Crystal record: YIrZn (Cmcm)

YIrZn was built from YPdZn (Cmcm; itself a constructed crystal) by replacing Pd by Ir.

Method
The geometry is from r2SCAN (500 eV cutoff) under symmetry constraints. Values from PBEsol follow a separate relaxation.

Computing times, on virtual CPUs of a shared AMD EPYC server
Method | k-points | One run
r2SCAN | 9×9×7 | 59 s on 1 CPU
PBEsol | 9×9×7 | 42 s on 1 CPU
r2SCAN+SOC | 9×9×7 | 66 s on 2 CPUs
HSE06 | 7×7×6 | 49 s on 4 CPUs
HISS | 7×7×6 | 53 s on 4 CPUs
One run is the wall time to compute the 6-atom cell from scratch, at fixed geometry with those k-points, plus any analysis of its bands, orbitals and charges, which differs between methods.

The plasma energy is the unscreened one, from the bands' slopes on the Fermi surface, which was sampled on a fine grid of its own, and not on the k-mesh. It is not the plasmon's energy, which is shifted by transitions between bands. Among metals that have been measured, Drude fits to optical data mostly come within 10% of such values for simple and noble metals. They are up to about 40% lower for transition metals and their compounds, and lower still for strongly correlated ones. The mean over directions is a root mean square. Spin-orbit coupling can matter with Ir: in tests on metals with 5d elements, it lowered the plasma energy by 5% typically and 17% at most. The resistivity is only the part that phonons cause in a perfect, ordered crystal, by the Boltzmann equation with harmonic phonons and no thermal expansion. In tests, half of 74 compounds measured 1.1 to 2 times r2SCAN's value, or 1.2 to 2.1 times PBEsol's, in part from their defects. A quarter measured more, carbides often several times as much, and a few about a third less than was computed. Spin-orbit coupling is left out, and can matter with Ir: in tests with Ta, W, Re, Ir and Pt, leaving it out put the resistivity 4 to 36% low. The mean over directions is the inverse of the mean conductivity, and is near a polycrystal's value.

Structure
The crystal is orthorhombic (Cmcm). Its primitive cell in POSCAR format:
YIrZn
1.0
2.0645 -4.9443 0
2.0645 4.9443 0
0 0 5.5397
Zn Y Ir
2 2 2
Direct
0 0 0
0 0 0.5
0.7121 0.2879 0.25
0.2879 0.7121 0.75
0.4149 0.5851 0.25
0.5851 0.4149 0.75

Properties
Property | Method and value
Formation energy (eV/atom) | r2SCAN gives −0.743, PBEsol gives −0.646
Volume per atom (Å³) | r2SCAN gives 18.85, PBEsol gives 18.40
Resistivity from phonons at 300 K (mean over directions), in μΩ cm | r2SCAN gives 30.3, PBEsol gives 25.5
Drude plasma energy (mean over directions), in eV | r2SCAN gives 3.81, PBEsol gives 3.87

It has no band gap in r2SCAN. It has none in HSE06 or HISS either.

Stability
At 0 K, r2SCAN finds no imaginary vibration in a supercell of 108 atoms.